Relaxed structures: amorphous Si78P12Al10 oxide

A learned potential made each cell by melting and quenching, and DFT then relaxed it at 0 K.

A cell of the glass, with its volume free (Al4O68P4Si26), relaxed in r2SCAN+rVV10:
102
Lattice="11.397 0 0 0 11.397 0 0 0 11.397" pbc="T T T"
O 7.846 3.142 0.102
O 10.284 3.959 0.157
O 1.269 4.957 0.246
O 7.634 8.064 0.19
P 6.155 7.857 0.505
O 3.102 1.851 0.947
O 5.381 9.155 0.859
O 10.861 9.337 0.919
Si 8.932 3.857 1.057
O 3.818 5.07 1.086
O 0.887 0.369 1.39
O 8.496 5.325 1.443
O 3.433 10.76 1.381
Al 8.15 6.967 1.617
Al 10.797 10.957 1.592
O 9.262 0.346 1.814
Si 2.42 0.597 1.78
O 6.263 6.967 1.75
O 3.169 8.247 1.911
Si 4.195 9.504 1.986
Si 10.838 8.433 2.242
O 9.219 2.896 2.335
O 0.729 7.429 2.492
O 9.441 7.707 2.501
O 6.887 1.831 2.604
Si 3.889 4.646 2.637
Si 8.497 1.463 2.702
O 5.425 4.21 2.963
Si 2.266 7.477 3.001
O 2.872 3.567 3.167
O 3.256 6.066 3.32
O 11.051 9.806 3.291
O 2.565 0.793 3.359
O 4.823 9.682 3.472
Si 6.117 2.856 3.654
Al 3.222 2.169 4.119
O 8.637 0.948 4.254
O 4.932 2.106 4.426
O 2.435 7.969 4.511
O 7.322 3.445 4.581
O 5.215 7.464 4.913
Si 5.235 9.069 4.937
Si 10.786 10.091 4.892
Al 3.639 6.78 4.978
O 9.229 9.806 5.136
O 10.944 0.273 5.292
O 6.663 9.683 5.385
Si 9.58 1.151 5.546
O 2.243 2.485 5.585
O 9.82 2.756 5.557
O 8.973 5.21 5.642
Si 8.488 3.679 5.656
O 0.319 9.096 5.759
O 8.19 7.597 5.888
Si 8.049 9.183 6.017
O 3.255 5.701 6.228
O 4.213 9.475 6.155
Si 8.515 6.296 6.745
O 5.346 4.132 6.881
O 8.863 0.802 6.991
P 2.196 2.457 7.058
O 7.843 3.381 7.136
Si 3.984 4.842 7.332
Si 0.623 9.145 7.356
O 0.716 2.435 7.529
O 2.823 1.122 7.564
O 7.181 5.855 7.552
O 8.248 9.543 7.586
O 2.09 9.716 7.634
O 2.885 3.643 7.74
Si 3.671 9.494 7.655
Si 6.692 4.321 7.783
O 9.685 6.434 7.843
O 10.88 10.155 7.898
O 5.213 1.766 8.123
O 0.473 7.741 8.167
O 4.366 10.781 8.384
P 4.122 0.893 8.506
Si 8.812 1.155 8.593
O 4.461 5.713 8.604
O 4.031 8.259 8.636
Si 9.462 9.829 8.634
O 10.012 2.275 8.803
Si 10.537 7.212 8.962
P 0.122 2.461 9.052
O 7.521 1.682 9.365
O 0.287 3.977 9.363
O 6.548 4.071 9.368
O 9.134 11.187 9.422
O 9.705 8.494 9.508
Si 4.219 6.97 9.575
O 3.532 1.071 9.914
O 0.789 1.52 9.929
O 10.861 6.264 10.223
Si 6.824 2.788 10.324
O 3.248 3.684 10.43
O 2.958 6.455 10.442
Si 11.338 4.817 10.749
O 5.439 7.246 10.655
Si 3.841 2.272 10.997
O 5.452 2.342 11.062
Si 2.823 5.032 11.233
